Relaxed structures from a DFT study of one Pt atom on free-standing pristine graphene, at 4% biaxial tension

They can include metastable forms and reference structures, such as a clean host or a free molecule. Learned potentials proposed many of the starting structures, and made any amorphous part.

A slab (C72Pt), relaxed in r2SCAN+rVV10:
73
Lattice="15.3176 0 0 -7.6588 13.2655 0 0 0 14" pbc="T T F"
C 3.833 0.74 5.987
C 6.382 0.735 5.969
C 8.931 0.738 5.961
C 11.482 0.739 5.962
C 14.029 0.741 5.976
C 1.28 0.774 6.021
C 0.001 1.486 5.979
C 2.555 1.488 5.99
C 5.102 1.473 5.975
C 7.656 1.474 5.963
C 10.206 1.477 5.959
C 12.758 1.478 5.959
C 7.657 2.947 5.961
C 10.208 2.948 5.955
C -0.001 2.955 5.963
C 2.554 2.958 5.974
C 5.104 2.95 5.97
C 12.76 2.952 5.954
C -1.28 3.69 5.955
C 1.276 3.691 5.968
C 3.83 3.69 5.969
C 6.379 3.684 5.964
C 8.931 3.684 5.957
C 11.486 3.686 5.953
C -1.278 5.16 5.955
C 1.276 5.164 5.964
C 3.829 5.161 5.966
C 6.38 5.157 5.963
C 8.932 5.157 5.956
C 11.487 5.159 5.952
C -2.555 5.896 5.954
C 0 5.899 5.959
C 2.552 5.899 5.965
C 5.104 5.894 5.965
C 7.657 5.892 5.961
C 10.21 5.895 5.954
C -2.553 7.369 5.955
C 0.001 7.371 5.96
C 2.553 7.371 5.965
C 5.103 7.366 5.967
C 7.656 7.364 5.965
C 10.212 7.365 5.955
C -3.828 8.103 5.956
C -1.276 8.108 5.959
C 1.276 8.108 5.963
C 3.829 8.105 5.968
C 6.379 8.097 5.971
C 8.934 8.101 5.962
C -3.825 9.577 5.962
C -1.274 9.579 5.963
C 1.277 9.582 5.964
C 3.83 9.582 5.972
C 6.378 9.567 5.987
C 8.931 9.569 5.979
C -5.096 10.315 5.979
C -2.549 10.316 5.967
C 0.001 10.318 5.963
C 2.55 10.32 5.967
C 5.099 10.315 5.984
C 7.652 10.282 6.019
C -5.074 11.778 6.02
C -2.545 11.789 5.973
C 0.001 11.791 5.964
C 2.547 11.792 5.965
C 5.091 11.796 5.985
C -3.818 12.525 5.99
C -1.273 12.529 5.968
C 1.273 12.53 5.963
C 3.818 12.532 5.968
C 6.347 12.543 6.017
C 7.636 11.78 6.134
C -6.363 12.541 6.135
Pt 8.295 12.161 8.048

A slab (C72Pt), relaxed in r2SCAN+rVV10:
73
Lattice="15.3176 0 0 -7.6588 13.2655 0 0 0 14" pbc="T T F"
C 1.295 0.756 5.974
C 3.842 0.754 5.965
C 6.392 0.753 5.965
C 8.941 0.75 5.969
C 11.491 0.755 5.983
C 14.044 0.788 6.014
C 0.005 1.501 5.975
C 2.566 1.493 5.961
C 5.117 1.491 5.964
C 7.668 1.488 5.966
C 10.221 1.488 5.973
C 12.769 1.503 5.985
C 0.008 2.97 5.961
C 2.564 2.967 5.957
C 5.116 2.963 5.961
C 7.667 2.963 5.965
C 10.22 2.965 5.969
C 12.77 2.973 5.97
C -1.27 3.706 5.965
C 1.285 3.705 5.957
C 3.838 3.701 5.958
C 6.392 3.699 5.962
C 8.944 3.699 5.966
C 11.493 3.704 5.967
C -1.269 5.179 5.964
C 1.284 5.175 5.958
C 3.837 5.174 5.958
C 6.391 5.172 5.962
C 8.944 5.171 5.965
C 11.495 5.176 5.966
C -2.546 5.913 5.965
C 0.006 5.913 5.961
C 2.561 5.911 5.958
C 5.113 5.91 5.959
C 7.666 5.906 5.964
C 10.22 5.909 5.966
C -2.547 7.386 5.966
C 0.005 7.386 5.962
C 2.559 7.384 5.959
C 5.112 7.38 5.958
C 7.667 7.379 5.966
C 10.221 7.38 5.968
C -3.823 8.12 5.969
C -1.27 8.122 5.965
C 1.281 8.122 5.962
C 3.834 8.118 5.958
C 6.389 8.115 5.962
C 8.945 8.112 5.971
C -3.824 9.597 5.973
C -1.271 9.597 5.966
C 1.28 9.594 5.964
C 3.831 9.592 5.962
C 6.392 9.584 5.976
C 8.946 9.582 5.985
C -5.093 10.33 5.982
C -2.544 10.334 5.969
C 0.005 10.332 5.965
C 2.555 10.331 5.966
C 5.102 10.329 5.976
C 7.671 10.297 6.015
C -5.085 11.811 5.984
C -2.541 11.807 5.967
C 0.005 11.806 5.966
C 2.551 11.804 5.971
C 5.079 11.793 6.015
C -3.812 12.547 5.97
C -1.267 12.544 5.966
C 1.279 12.543 5.968
C 3.823 12.54 5.985
C -6.341 12.558 6.014
C 7.687 11.795 6.129
C 6.369 12.556 6.129
Pt 7.03 12.177 8.043

A slab (C72Pt), relaxed in r2SCAN+rVV10:
73
Lattice="15.3176 0 0 -7.6588 13.2655 0 0 0 14" pbc="T T F"
C 1.304 0.705 6.015
C 3.834 0.724 5.961
C 6.382 0.727 5.959
C 8.933 0.726 5.959
C 11.481 0.724 5.963
C 14.011 0.704 6.016
C 2.56 1.456 5.974
C 5.109 1.463 5.958
C 7.657 1.464 5.959
C 10.205 1.463 5.958
C 12.754 1.456 5.976
C 2.561 2.946 5.975
C 5.11 2.939 5.957
C 7.658 2.938 5.958
C 10.206 2.939 5.958
C 12.755 2.946 5.975
C -1.307 3.697 6.014
C 1.304 3.697 6.014
C 3.834 3.678 5.961
C 6.382 3.676 5.959
C 8.933 3.675 5.959
C 11.481 3.678 5.961
C -1.288 5.158 5.984
C 1.286 5.158 5.984
C 3.833 5.153 5.966
C 6.382 5.151 5.962
C 8.933 5.151 5.962
C 11.483 5.152 5.966
C -2.562 5.893 5.97
C -0.002 5.891 5.982
C 2.559 5.893 5.97
C 5.108 5.889 5.964
C 7.657 5.889 5.963
C 10.206 5.888 5.964
C -2.557 7.364 5.967
C -0.001 7.357 5.972
C 2.554 7.364 5.967
C 5.106 7.362 5.966
C 7.658 7.361 5.966
C 10.209 7.362 5.965
C -3.833 8.098 5.966
C -1.28 8.097 5.969
C 1.277 8.097 5.969
C 3.829 8.098 5.966
C 6.381 8.099 5.967
C 8.934 8.098 5.967
C -3.829 9.569 5.966
C -1.278 9.569 5.966
C 1.275 9.569 5.966
C 3.827 9.569 5.966
C 6.379 9.57 5.97
C 8.936 9.57 5.97
C -5.105 10.303 5.968
C -2.553 10.306 5.965
C -0.002 10.306 5.966
C 2.55 10.306 5.966
C 5.101 10.304 5.968
C 7.657 10.31 5.974
C -5.099 11.775 5.971
C -2.55 11.779 5.964
C -0.001 11.779 5.963
C 2.548 11.779 5.965
C 5.097 11.774 5.972
C 7.658 11.776 5.984
C -6.374 12.509 5.985
C -3.826 12.515 5.966
C -1.277 12.516 5.962
C 1.274 12.516 5.962
C 3.823 12.515 5.967
C 6.371 12.509 5.986
C -0.001 1.44 6.13
C -0.001 2.962 6.129
Pt 0.002 2.202 8.043

A slab (C72Pt), relaxed in r2SCAN+rVV10:
73
Lattice="15.3176 0 0 -7.6588 13.2655 0 0 0 14" pbc="T T F"
C 6.409 0.711 6.347
C 7.638 2.927 6.347
C 8.906 3.68 6.336
C 6.363 5.12 6.343
C 8.913 5.144 6.303
C 11.446 5.215 6.287
C 7.639 5.856 6.31
C 10.185 5.901 6.276
C -2.583 5.96 6.287
C 5.101 7.314 6.336
C 7.655 7.311 6.295
C 10.218 7.347 6.265
C -2.546 7.394 6.276
C 0.017 7.392 6.336
C 6.382 8.031 6.312
C 8.951 8.04 6.276
C -3.815 8.089 6.266
C -1.254 8.118 6.303
C 1.303 8.114 6.347
C 3.837 8.07 6.347
C -3.782 9.532 6.276
C 6.399 9.483 6.329
C 8.985 9.473 6.289
C -1.234 9.577 6.31
C -5.04 10.22 6.289
C 7.71 10.151 6.327
C -2.503 10.291 6.295
C 0.041 10.314 6.343
C -4.989 11.663 6.327
C -2.489 11.752 6.312
C -3.756 12.464 6.33
C -1.228 12.504 6.336
C 3.884 0.681 6.367
C 8.941 0.73 6.393
C 5.133 1.437 6.361
C 7.663 1.459 6.356
C 10.195 1.486 6.449
C 5.091 2.908 6.389
C 10.174 2.976 6.384
C 6.36 3.65 6.356
C 11.411 3.776 6.368
C 3.809 5.124 6.405
C 1.273 5.178 6.448
C -1.319 5.27 6.368
C -0.007 5.943 6.384
C 2.554 5.887 6.392
C 5.091 5.85 6.358
C 2.562 7.357 6.356
C 3.846 9.538 6.36
C 1.316 9.581 6.357
C 5.125 10.241 6.366
C 2.593 10.309 6.389
C 7.717 11.57 6.403
C 0.045 11.78 6.358
C -6.222 12.366 6.403
C 1.315 12.528 6.406
C 2.607 1.391 6.525
C 3.794 3.643 6.453
C 5.149 11.702 6.525
C 2.605 11.8 6.453
C 1.516 0.49 6.642
C 11.456 0.782 6.637
C 2.519 2.917 6.579
C 12.653 3.117 6.579
C 1.252 3.735 6.637
C -1.369 3.866 6.58
C 6.474 12.195 6.643
C 3.871 12.542 6.579
C 12.582 1.711 6.923
C -0.115 3.224 6.923
Pt 15.157 0.274 7.677
C 13.671 1.465 7.734
C -0.446 2.158 7.734

A slab (C72Pt), relaxed in r2SCAN+rVV10:
73
Lattice="15.3176 0 0 -7.6588 13.2655 0 0 0 14" pbc="T T F"
C 7.138 11.03 6.091
C 5.981 11.698 6.091
C 7.558 10.115 7.107
C 4.979 11.604 7.107
C 8.926 9.555 7.445
C 3.81 12.509 7.445
C 6.278 9.423 7.501
C 5.02 10.15 7.501
C 11.556 0.714 7.601
C 7.659 7.333 7.629
C 8.937 8.102 7.582
C 2.519 10.301 7.629
C -5.162 10.366 7.601
C 2.546 11.792 7.582
C 8.981 0.742 7.652
C 3.881 0.804 7.747
C 6.421 0.768 7.695
C 5.158 1.515 7.722
C 7.702 1.492 7.679
C 10.276 1.465 7.651
C 12.87 1.515 7.728
C 5.153 2.979 7.726
C 7.704 2.954 7.691
C 10.264 2.954 7.681
C 12.817 2.992 7.715
C 3.873 3.735 7.739
C 6.424 3.695 7.71
C 8.985 3.686 7.685
C 11.527 3.711 7.687
C -1.246 3.765 7.747
C -1.269 5.226 7.722
C 1.296 5.223 7.739
C 3.846 5.181 7.738
C 6.406 5.156 7.711
C 8.971 5.156 7.679
C 11.509 5.184 7.687
C -2.547 5.946 7.694
C 2.561 5.922 7.738
C 5.116 5.878 7.733
C 7.682 5.887 7.678
C 10.23 5.906 7.677
C 0.001 5.953 7.726
C 5.08 7.319 7.734
C -2.562 7.417 7.679
C -0.015 7.412 7.71
C 2.53 7.371 7.733
C 10.216 7.385 7.65
C 6.347 8.016 7.663
C -3.849 8.15 7.652
C -1.295 8.15 7.691
C 1.26 8.126 7.711
C 3.797 8.06 7.734
C 3.767 9.506 7.663
C -3.871 9.633 7.651
C -1.302 9.625 7.685
C 1.255 9.597 7.678
C -0.023 10.348 7.679
C -2.576 10.367 7.681
C -2.552 11.84 7.687
C -0.002 11.813 7.677
C -5.125 11.905 7.728
C 1.285 12.541 7.65
C -3.819 12.598 7.715
C -1.268 12.56 7.687
C 2.643 1.593 7.793
C 2.612 3.044 7.764
C 0.056 3.087 7.793
C 1.328 3.785 7.764
Pt 7.076 12.258 7.774
C 1.397 0.915 7.888
C 14.19 0.93 7.909
C 0.092 1.668 7.888
C -6.292 12.755 7.909
